Relaxed structures from a DFT study of one Li atom on free-standing pristine graphene, at 4% biaxial tension

They can include metastable forms and reference structures, such as a clean host or a free molecule. Learned potentials proposed many of the starting structures, and made any amorphous part.

A slab (C72Li), relaxed in r2SCAN+rVV10:
73
Lattice="15.3176 0 0 -7.6588 13.2655 0 0 0 14" pbc="T T F"
C 1.284 0.763 6.145
C 14.031 0.762 6.145
C -0.001 1.505 6.145
C 7.658 11.801 6.146
C -6.375 12.544 6.146
C 6.372 12.543 6.145
C 3.834 0.759 6.156
C 6.383 0.757 6.156
C 8.932 0.757 6.156
C 11.481 0.758 6.155
C 2.562 1.5 6.156
C 5.108 1.496 6.157
C 7.657 1.495 6.156
C 10.207 1.495 6.156
C 12.753 1.5 6.156
C -0.001 2.98 6.156
C 2.556 2.973 6.156
C 5.106 2.969 6.157
C 7.658 2.968 6.156
C 10.209 2.969 6.156
C 12.76 2.973 6.155
C -1.28 3.711 6.155
C 1.277 3.711 6.156
C 3.83 3.708 6.157
C 6.382 3.706 6.157
C 8.933 3.706 6.156
C 11.484 3.707 6.156
C -1.278 5.182 6.156
C 1.276 5.182 6.156
C 3.829 5.181 6.156
C 6.381 5.179 6.156
C 8.934 5.179 6.156
C 11.487 5.181 6.156
C -2.555 5.918 6.156
C -0.001 5.918 6.156
C 2.553 5.918 6.156
C 5.105 5.916 6.156
C 7.657 5.915 6.156
C 10.21 5.916 6.156
C -2.554 7.39 6.156
C -0.001 7.391 6.157
C 2.552 7.39 6.156
C 5.103 7.388 6.156
C 7.658 7.388 6.156
C 10.212 7.388 6.156
C -3.83 8.125 6.156
C -1.278 8.127 6.156
C 1.275 8.127 6.157
C 3.827 8.125 6.156
C 6.38 8.124 6.156
C 8.934 8.124 6.156
C -3.828 9.599 6.156
C -1.277 9.6 6.156
C 1.275 9.6 6.156
C 3.826 9.598 6.156
C 6.379 9.595 6.156
C 8.936 9.595 6.156
C -5.104 10.334 6.156
C -2.553 10.337 6.156
C -0.002 10.338 6.156
C 2.55 10.337 6.156
C 5.1 10.333 6.156
C 7.657 10.326 6.156
C -5.097 11.806 6.156
C -2.551 11.811 6.156
C -0.001 11.811 6.156
C 2.549 11.811 6.156
C 5.094 11.806 6.156
C -3.825 12.548 6.156
C -1.276 12.549 6.156
C 1.273 12.549 6.156
C 3.822 12.548 6.156
Li -0.002 0.02 7.855

A slab (C72Li), relaxed in r2SCAN+rVV10:
73
Lattice="15.3176 0 0 -7.6588 13.2655 0 0 0 14" pbc="T T F"
C 2.552 1.454 6.149
C -0.019 2.938 6.145
C 2.552 2.938 6.144
C 1.266 3.681 6.143
C 1.266 0.711 6.153
C 3.83 0.716 6.161
C 6.376 0.721 6.159
C 8.926 0.721 6.159
C 11.475 0.721 6.161
C 14.021 0.716 6.164
C -0.02 1.454 6.15
C 5.101 1.458 6.158
C 7.651 1.459 6.157
C 10.2 1.459 6.158
C 12.748 1.458 6.16
C 5.102 2.934 6.155
C 7.651 2.932 6.155
C 10.2 2.932 6.155
C 12.749 2.934 6.156
C -1.297 3.676 6.154
C 3.829 3.676 6.154
C 6.375 3.671 6.155
C 8.925 3.67 6.154
C 11.475 3.671 6.154
C -1.29 5.148 6.152
C 3.824 5.148 6.153
C 6.374 5.145 6.155
C 8.926 5.144 6.155
C 11.477 5.145 6.154
C 1.267 5.155 6.152
C -2.566 5.883 6.153
C -0.012 5.887 6.152
C 2.545 5.886 6.153
C 5.098 5.883 6.155
C 7.649 5.881 6.157
C 10.201 5.881 6.156
C -2.563 7.356 6.156
C -0.01 7.358 6.154
C 2.544 7.358 6.156
C 5.097 7.356 6.159
C 7.649 7.354 6.161
C 10.202 7.354 6.159
C -3.84 8.092 6.159
C -1.288 8.093 6.156
C 1.266 8.094 6.156
C 3.82 8.093 6.159
C 6.372 8.091 6.162
C 8.925 8.091 6.163
C -3.838 9.564 6.163
C -1.286 9.566 6.159
C 1.267 9.566 6.159
C 3.819 9.565 6.163
C 6.371 9.563 6.166
C 8.925 9.563 6.167
C -5.116 10.299 6.167
C -2.563 10.301 6.162
C -0.01 10.303 6.16
C 2.543 10.302 6.162
C 5.095 10.3 6.166
C 7.647 10.299 6.169
C -5.114 11.77 6.167
C -2.56 11.774 6.163
C -0.009 11.776 6.161
C 2.542 11.775 6.163
C 5.093 11.774 6.167
C 7.647 11.77 6.169
C -6.393 12.501 6.168
C -3.836 12.509 6.164
C -1.285 12.513 6.161
C 1.266 12.513 6.161
C 3.817 12.512 6.164
C 6.368 12.509 6.167
Li 1.268 2.205 7.857
